Relaxed structures: amorphous Nb53Al47 oxide

A learned potential made each cell by melting and quenching, and DFT then relaxed it at 0 K.

A cell of the glass, with its volume free (Al16Nb18O69), relaxed in r2SCAN+rVV10:
103
Lattice="11.049 0 0 0 11.049 0 0 0 11.049" pbc="T T T"
Al 5.349 4.35 0.093
O 8.995 4.348 0.194
O 2.182 9.821 0.174
O 11.007 8.563 0.315
O 4.642 5.947 0.708
O 4.25 10.898 0.838
O 9.45 1.868 1.048
O 3.795 3.542 0.951
O 6.465 8.019 1.078
O 7.5 10.902 1.107
O 6.468 3.703 1.305
O 8.944 7.942 1.316
Al 8.879 4.673 1.889
Nb 3.1 9.683 1.89
O 3.548 7.964 1.956
Nb 10.661 9.022 2.241
O 9.865 10.588 2.159
Nb 8.328 1.004 2.264
O 10.338 5.553 2.329
Al 4.274 6.292 2.433
O 1.204 3.539 2.513
Nb 3.087 3.457 2.592
O 2.654 5.558 2.63
O 7.606 5.713 2.571
Nb 7.641 7.609 2.739
O 1.36 9.704 2.725
O 6.5 1.525 2.804
O 3.362 1.521 2.925
O 8.482 3.263 2.963
Nb 6.559 3.487 3.142
O 4.856 4.616 3.16
Nb 0.831 5.299 3.276
O 4.529 10.085 3.341
O 5.529 7.181 3.469
O 9.587 8.289 3.651
O 7.036 9.138 3.691
O 1.078 7.263 3.758
O 8.644 0.685 4.148
Nb 4.578 0.831 4.162
O 5.395 2.476 4.628
O 3.03 3.815 4.675
Nb 5.332 8.671 4.655
O 7.952 7.034 4.928
O 3.485 8.325 4.877
O 6.678 4.406 5.006
O 0.519 4.839 5.016
O 6.025 10.798 5.291
O 3.458 0.462 5.544
Nb 1.652 7.832 5.467
Al 9.275 8.115 5.462
Nb 4.621 4.147 5.577
Nb 7.793 0.207 5.716
Al 7.609 5.606 5.851
O 9.192 9.898 5.919
O 4.813 5.912 6.13
O 10.862 7.497 6.115
O 1.5 9.63 6.154
O 9.077 4.728 6.267
O 7.858 1.851 6.543
Al 10.832 4.567 6.536
O 5.757 8.382 6.517
O 2.302 6.663 6.732
O 10.503 2.884 7.023
O 4.342 3.197 7.113
Al 8.736 3.207 7.149
Nb 2.584 10.777 7.183
O 8.875 7.932 7.308
O 1.75 1.346 7.459
O 7.056 5.795 7.541
Al 5.549 6.782 7.548
O 7.443 10.37 7.65
O 4.312 10.211 7.802
O 0.245 5.578 7.899
O 10.294 0.191 7.984
Al 10.291 7.041 8.027
Nb 9.264 9.721 8.035
Al 0.18 1.691 8.071
Al 5.924 9.516 8.105
Nb 2.378 5.904 8.564
O 4.196 6.345 8.677
Al 3.901 2.933 8.835
O 8.461 3.804 8.778
O 2.509 4.103 8.943
O 6.227 7.915 8.884
O 10.78 8.588 8.859
O 2.08 9.926 8.874
Al 7.855 5.46 9.163
O 3.555 1.24 9.39
O 9.196 6.639 9.524
O 10.893 2.347 9.654
O 5.248 3.469 9.697
O 5.848 10.451 9.73
O 8.094 1.291 9.847
O 1.717 7.087 9.808
O 8.564 9.51 9.924
Al 1.218 8.799 10.033
Nb 3.823 10.574 10.074
O 6.573 5.686 10.314
O 4.153 8.564 10.294
Nb 9.229 2.68 10.364
Al 7.399 10.835 10.421
Al 9.418 8.049 10.63
Nb 5.501 7.361 10.69

A cell of the glass, with its volume free (Al15Nb17O65), relaxed in r2SCAN+rVV10:
97
Lattice="10.8241 0 0 0 10.8241 0 0 0 10.8241" pbc="T T T"
Nb 0.933 8.885 0.203
O 6.714 0.91 0.348
O 9.214 5.217 0.26
Nb 7.097 5.42 0.577
O 3.842 2.841 1.138
O 0.601 5.52 1.135
O 7.473 7.454 1.121
Nb 2.816 1.298 1.25
O 2.385 10.092 1.201
O 2.085 7.646 1.356
Nb 5.867 10.396 1.402
O 10.62 9.355 1.515
O 4.693 8.864 1.641
O 10.514 2.832 1.68
O 5.602 5.353 1.677
O 7.864 4.003 1.877
Nb 9.805 4.652 2.027
Al 4.533 4.047 2.203
O 4.652 0.584 2.498
Nb 1.775 6.094 2.595
O 7.236 9.7 2.616
O 2.987 4.737 2.687
Nb 3.157 8.97 2.691
O 1.659 1.57 2.755
Al 7.729 7.746 2.85
O 8.84 6.197 2.966
Al 10.736 1.949 3.341
O 5.572 3.109 3.316
Al 10.763 9.325 3.27
Al 7.435 3.246 3.422
O 9.838 0.262 3.457
O 0.317 5.171 3.485
O 3.283 7.133 3.492
O 0.627 7.622 3.564
O 1.556 9.954 3.716
O 7.424 1.475 3.751
O 9.426 3.298 3.788
O 9.136 8.551 3.826
O 6.336 7.527 3.897
Al 10.081 6.717 4.113
O 4.142 9.273 4.241
Nb 8.111 10.558 4.164
Nb 5.207 1.419 4.494
Al 1.873 0.492 4.786
O 3.459 1.201 4.839
O 7.42 4.278 4.918
Nb 4.719 7.416 4.881
O 0.522 1.626 5.042
O 4.862 5.565 5.165
O 6.186 10.68 5.187
Al 9.124 4.136 5.406
O 9.918 5.761 5.569
Al 5.888 4.308 5.786
O 5.477 2.601 5.865
O 8.435 10.05 5.922
O 3.501 7.724 6.403
O 1.763 10.422 6.361
O 6.1 7.992 6.454
O 9.399 2.98 6.605
Al 10.726 1.92 6.69
Nb 6.758 9.792 7.026
O 2.287 5.524 7.076
O 10.666 8.132 7.062
Al 9.992 6.467 7.192
O 8.251 6.286 7.305
O 1.23 2.683 7.538
O 6.002 4.8 7.496
O 10.314 0.361 7.559
Nb 0.825 9.596 7.661
O 5.192 10.376 7.84
Nb 6.601 6.717 7.917
Nb 2.999 7.004 8.127
O 7.592 0.283 8.341
Nb 1.806 4.218 8.395
O 10.718 5.499 8.379
O 7.394 8.582 8.396
O 5.64 2.172 8.73
O 4.735 6.8 8.708
O 2.149 8.695 8.742
Al 5.289 3.857 8.842
O 3.554 3.864 8.884
Nb 9.259 0.168 9.315
Nb 5.627 0.546 9.501
O 2.045 6.076 9.547
O 0.302 10.142 9.561
O 7.174 6.675 9.758
O 0.687 3.929 10.03
O 9.548 1.727 10.186
O 6.315 4.324 10.18
Al 0.192 5.723 10.151
Al 7.451 8.371 10.336
O 10.788 7.503 10.356
O 8.718 9.631 10.411
O 6.057 9.465 10.464
O 4.201 0.467 10.654
O 1.557 1.513 10.772
Al 0.149 2.509 10.82

A cell of the glass, with its volume free (Al16Nb18O69), relaxed in r2SCAN+rVV10:
103
Lattice="11.0546 0 0 0 11.0546 0 0 0 11.0546" pbc="T T T"
O 1.162 2.933 0.062
Al 9.713 4.773 0.055
O 5.242 0.881 0.436
O 5.055 5.094 0.368
O 0.552 8.236 0.36
Al 4.669 8.648 0.59
O 8.213 5.38 0.835
O 2.252 5.511 0.872
Nb 4.986 2.683 1.045
O 6.153 7.7 0.967
O 1.179 10.776 1.155
Nb 10.58 0.422 1.361
Nb 6.427 5.945 1.401
Nb 1.544 3.967 1.545
Al 1.604 9.066 1.535
O 10.593 4.652 1.646
O 3.317 8.974 1.585
O 3.311 3.17 1.738
O 9.556 10.187 2.071
O 6.126 3.844 2.168
O 9.414 7.355 2.156
O 4.902 6.399 2.716
O 5.351 1.568 2.771
O 10.614 1.761 2.774
Nb 9.312 5.641 2.826
Al 9.849 8.772 3.039
O 0.623 8.88 3.142
O 7.354 5.875 3.204
O 1.277 3.512 3.511
O 8.555 3.813 3.526
O 8.07 1.053 3.622
Al 6.801 4.155 3.766
Al 9.277 2.29 3.866
O 2.548 5.873 3.869
O 1.587 0.368 4.047
Nb 6.307 0.99 4.182
O 6.019 10.107 4.192
Al 0.808 1.939 4.294
O 10.274 6.007 4.32
Nb 4.313 6.282 4.398
O 8.803 8.959 4.449
O 3.124 9.153 4.512
Al 2.134 4.462 4.818
Nb 1.246 9.796 4.843
O 3.358 3.15 4.897
O 5.508 4.885 4.853
O 6.561 2.788 5.04
O 10.359 2.441 5.216
O 5.16 7.706 5.35
Nb 4.7 9.533 5.4
O 10.607 10.326 5.415
O 4.62 0.668 5.548
O 0.802 7.823 5.84
Al 10.912 6.323 5.918
O 1.51 2.031 6.051
O 0.771 4.733 6.081
Nb 8.753 9.889 6.058
O 7.461 0.302 6.202
O 3.216 5.413 6.223
Nb 3.527 2.016 6.349
Al 6.064 3.994 6.421
Al 0.221 3.068 6.727
O 2.017 9.974 6.737
O 6.901 5.538 6.848
O 9.532 6.295 6.98
O 8.034 8.536 7.022
O 4.592 3.277 7.175
O 5.002 9.587 7.267
Al 1.607 8.237 7.375
Al 7.008 1.264 7.599
O 7.114 3.039 7.577
O 9.692 10.677 7.734
Nb 2.31 5.313 7.836
O 3.221 7.586 7.808
O 10.083 2.574 7.91
Nb 7.943 6.651 7.869
O 0.932 6.614 8.115
O 2.924 1.218 8.151
O 1.511 3.556 8.213
O 5.541 0.829 8.393
Al 1.793 10.682 8.399
O 6.162 7.417 8.642
O 0.797 9.077 8.722
Nb 4.672 8.432 8.78
Nb 9.919 0.992 8.903
O 8.001 1.322 9.058
O 0.82 0.908 9.238
O 7.991 5.206 9.22
O 3.353 5.121 9.299
O 9.194 7.766 9.412
O 3.141 10.128 9.398
Al 1.969 2.344 9.504
Nb 7.707 3.358 9.475
Nb 4.411 0.502 9.765
Nb 10.941 7.563 9.799
O 10.829 5.736 10.228
O 3.576 2.21 10.34
O 5.292 9.669 10.279
O 9.282 3.187 10.489
O 3.925 7.508 10.461
O 6.295 3.091 10.567
O 9.754 0.553 10.787
Al 3.601 5.853 10.852

A cell of the glass, with its volume free (Al16Nb18O69), relaxed in r2SCAN+rVV10:
103
Lattice="10.9212 0 0 0 10.9212 0 0 0 10.9212" pbc="T T T"
Nb 6.655 2.456 0.109
O 2.394 5.588 0.146
Nb 3.745 0.138 0.203
Al 0.428 3.35 0.329
O 7.57 0.701 0.529
O 10.323 1.949 0.553
O 10.447 4.929 0.602
O 4.983 1.776 0.717
O 4.139 9.121 1.088
Nb 9.288 0.553 1.203
O 6.415 7.679 1.403
O 1.376 8.389 1.439
O 1.72 3.311 1.546
O 7.376 3.331 1.531
Al 10.557 8.185 1.453
O 9.756 9.714 1.532
Al 2.675 4.908 1.808
O 3.311 0.538 1.95
O 4.246 3.907 2.087
O 3.49 6.491 2.336
Nb 2.962 8.34 2.324
Al 4.056 2.101 2.403
Al 10.378 5.26 2.434
O 10.294 3.373 2.701
O 10.201 7.074 2.717
O 8.511 1.202 2.888
O 1.219 5.314 3.048
O 6.516 9.85 2.961
O 0.577 0.883 3.089
Al 1.051 2.615 3.08
Al 6.359 8.002 3.104
O 8.82 5.096 3.329
Nb 8.5 3.074 3.403
Al 5.365 4.295 3.407
O 5.516 1.847 3.463
O 5.858 6.103 3.561
O 4.641 8.292 3.699
O 2.485 9.759 3.695
O 2.817 2.448 3.795
O 7.826 7.531 3.971
O 10.445 9.297 4.066
Nb 6.244 0.213 4.194
O 6.894 3.958 4.211
Al 4.15 6.542 4.175
Al 7.481 5.746 4.304
O 2.419 7.4 4.366
Al 9.563 7.78 4.352
Nb 0.753 10.537 4.449
O 4.011 4.785 4.475
Al 1.245 6.105 4.663
O 0.766 3.24 4.761
O 9.093 2.589 5.087
O 4.702 10.509 5.094
O 10.564 6.491 5.291
Nb 3.516 9.031 5.376
Nb 2.792 3.551 5.46
O 7.443 10.669 5.533
O 0.039 0.715 5.807
O 2.009 5.181 5.944
O 4.323 7.261 5.864
O 7.874 5.825 6.076
O 9.104 8.203 6.085
O 1.784 9.6 6.055
Nb 10.67 2.591 6.242
O 4.332 3.029 6.369
Al 7.878 9.35 6.654
O 9.917 4.306 6.919
O 1.642 2.716 6.999
Nb 9.373 6.269 6.957
O 6.466 8.395 7.181
O 7.043 3.353 7.379
O 3.846 9.189 7.36
O 5.382 5.588 7.65
Nb 4.988 7.423 7.739
O 9.734 2.029 7.902
Nb 5.345 3.68 7.983
O 8.549 10.223 8.034
O 1.841 0.5 8.121
Al 8.613 3.488 8.247
Nb 2.068 9.626 8.255
O 8.93 7.481 8.406
O 3.276 4.22 8.549
O 3.005 7.048 8.488
O 0.343 8.945 8.6
O 4.325 1.98 8.669
Nb 2.492 2.289 8.799
O 0.351 6.028 8.835
Al 8.91 0.825 8.87
O 8.818 5.043 9.045
Nb 2.137 5.58 9.253
O 7.963 2.206 9.503
Nb 9.494 8.957 9.46
O 5.346 7.583 9.64
O 1.152 3.525 9.654
O 5.889 3.752 9.843
O 2.731 9.758 9.959
Al 9.98 5.872 10.065
O 9.782 10.807 10.074
O 7.774 8.982 10.343
O 5.398 10.498 10.324
O 2.441 1.374 10.466
O 10.04 7.531 10.801
Nb 6.018 8.748 10.886

A cell of the glass, with its volume free (Al15Nb17O65), relaxed in r2SCAN+rVV10:
97
Lattice="10.7336 0 0 0 10.7336 0 0 0 10.7336" pbc="T T T"
O 10.534 7.838 0.264
O 4.315 10.124 0.279
O 7.447 7.268 0.477
Nb 5.749 0.445 0.689
O 2.293 0.866 0.734
Nb 3.083 5.501 0.723
O 3.2 7.338 0.699
O 8.968 1.704 0.843
Nb 7.905 3.442 0.828
O 2.517 3.407 0.991
Al 0.598 3.948 1.104
O 9.512 4.288 1.253
Al 10.363 8.565 1.758
O 4.569 1.741 1.901
O 4.416 5.21 2.136
Al 9.99 1.298 2.232
Al 7.392 7.47 2.212
Nb 2.53 1.741 2.294
O 0.597 2.446 2.337
O 6.772 3.306 2.262
O 10.452 10.291 2.339
O 6.523 10.599 2.262
O 1.468 5.237 2.417
O 5.702 7.813 2.644
O 8.745 8.516 2.584
O 0.862 8.044 3.031
Al 5.29 2.794 3.234
O 2.102 0.202 3.342
O 7.389 6.078 3.329
O 8.881 1.105 3.638
Nb 5.027 6.347 3.554
Al 8.837 9.994 3.644
Al 0.981 9.636 3.836
Nb 1.386 6.255 3.972
O 3.306 6.868 3.991
Al 6.018 10.647 3.958
O 3.508 2.355 4.064
O 10.24 5.743 4.17
O 6.218 1.659 4.269
O 8.368 3.751 4.426
O 5.095 4.276 4.365
O 4.418 10.361 4.48
Al 7.864 2.125 4.704
O 7.362 9.759 4.66
Nb 8.535 5.533 4.794
O 10.19 9.782 4.77
O 2.083 4.71 5.087
Nb 3.057 0.548 5.364
O 5.758 6.611 5.406
O 1.109 1.377 5.516
O 1.758 9.676 5.499
Nb 3.658 3.938 5.632
O 1.084 7.193 5.725
O 8.576 7.407 5.662
Nb 0.048 0.132 6.383
O 7.777 2.008 6.446
Nb 7.923 8.878 6.523
O 3.543 2.309 6.601
O 8.392 5.004 6.733
O 8.889 10.472 6.706
O 4.288 5.108 6.93
O 6.112 8.669 6.976
O 3.452 10.639 7.018
O 3.51 7.664 7.097
Nb 5.203 6.909 7.161
Nb 1.677 8.033 7.252
O 10.5 1.449 7.812
O 0.608 9.642 7.779
Al 3.796 1.315 8.13
Nb 7.11 1.82 8.148
O 5.543 0.879 8.151
O 6.256 3.602 8.244
O 6.631 6.344 8.374
O 0.914 6.874 8.407
O 8.339 8.428 8.392
Nb 7.982 4.906 8.539
O 2.201 1.02 8.918
O 8.261 0.666 9.08
O 8.591 3.141 9.242
O 2.43 8.905 9.288
Al 1.399 10.264 9.312
O 9.331 5.793 9.363
O 5.101 7.974 9.384
O 3.918 2.581 9.467
Nb 9.915 1.506 9.59
Nb 6.984 8.18 9.69
Al 5.339 3.644 9.804
Al 0.109 6.526 9.95
O 4.223 5.037 10.127
Al 2.312 2.256 10.235
O 10.728 10.71 10.239
O 0.544 2.787 10.317
Al 3.754 8.588 10.328
O 6.836 9.874 10.441
O 6.333 2.118 10.529
O 6.861 4.61 10.476
O 1.195 5.348 10.711

A cell of the glass, with its volume free (Al16Nb18O69), relaxed in r2SCAN+rVV10:
103
Lattice="10.762 0 0 0 10.762 0 0 0 10.762" pbc="T T T"
O 8.625 5.011 0.005
Nb 10.558 4.502 0.253
O 2.025 1.123 0.508
O 6.275 3.632 0.736
O 6.034 6.1 0.72
O 1.606 7.683 0.707
Nb 7.346 10.294 0.777
O 8.771 0.841 0.916
Nb 10.632 1.198 0.919
O 9.749 8.472 1.091
O 3.848 2.912 1.153
O 6.068 8.787 1.179
Nb 4.531 4.6 1.384
O 0.342 5.719 1.443
O 10.687 3.005 1.479
Nb 7.507 5.234 1.657
Al 3.224 1.418 1.887
O 3.76 10.48 1.905
O 0.2 0.073 2.346
O 2.925 5.161 2.301
O 3.619 7.709 2.277
Nb 1.881 6.726 2.429
O 8.212 6.784 2.484
Nb 4.806 9.107 2.47
O 6.211 0.231 2.603
O 8.113 9.603 2.594
O 8.283 3.964 2.713
O 5.724 5.029 2.906
Nb 9.281 8.32 3.011
O 0.497 8.034 3.087
O 2.186 1.333 3.361
O 4.529 1.974 3.48
O 0.734 5.677 3.944
Nb 0.951 0.097 4.171
Nb 6.362 1.128 4.191
O 8.322 1.553 4.255
Al 8.232 3.466 4.416
O 5.176 8.622 4.384
O 2.537 7.082 4.517
O 9.969 9.786 4.522
O 6.485 3.093 4.628
Al 5.898 4.799 4.686
O 1.827 9.373 4.715
O 9.454 7.337 4.822
O 2.224 3.428 4.936
Nb 3.508 1.958 5.073
O 9.815 3.726 5.069
O 7.564 5.243 5.123
Nb 0.736 7.657 5.146
Al 4.142 7.363 5.196
O 7.235 10.354 5.245
O 10.707 1.269 5.32
O 4.976 0.394 5.436
Nb 0.694 4.416 5.351
O 4.803 5.82 5.502
Nb 8.979 0.359 5.871
O 2.234 0.812 5.931
Al 8.132 6.721 5.851
Al 5.817 9.473 6.016
O 4.464 2.986 6.283
O 6.893 7.927 6.447
O 0.69 5.978 6.478
O 4.039 8.502 6.633
O 7.965 1.736 6.785
O 0.703 8.358 6.841
Al 0.908 1.448 6.948
O 8.888 9.569 7.106
O 0.591 3.23 7.194
O 9.016 6.811 7.404
O 10.117 0.861 7.596
Al 4.559 3.495 7.933
O 8.572 4.218 7.933
O 6.235 9.896 7.854
Al 0.19 6.942 7.955
Nb 9.031 2.475 8.247
Nb 7.84 8.553 8.189
O 2.956 4.101 8.282
Nb 3.374 8.478 8.421
O 1.885 1.48 8.502
O 2.115 6.901 8.604
O 5.159 2.055 8.813
Al 1.394 3.163 8.819
O 5.759 4.48 8.877
Al 8.686 5.69 8.889
Al 5.452 0.308 8.979
O 7.277 6.778 9.145
O 10.069 8.11 9.112
O 3.852 10.348 9.077
O 10.466 5.639 9.209
O 4.712 7.569 9.199
O 1.825 9.304 9.336
Al 2.641 5.424 9.411
O 7.782 2.165 9.527
Al 2.194 0.259 9.71
O 10.499 2.707 9.684
Al 5.677 6.135 9.745
Al 6.283 2.99 9.89
O 7.864 9.453 9.93
O 1.572 4.304 10.243
O 0.1 10.638 10.275
O 3.995 5.491 10.475
O 6.037 0.498 10.648
Nb 0.258 8.726 10.552
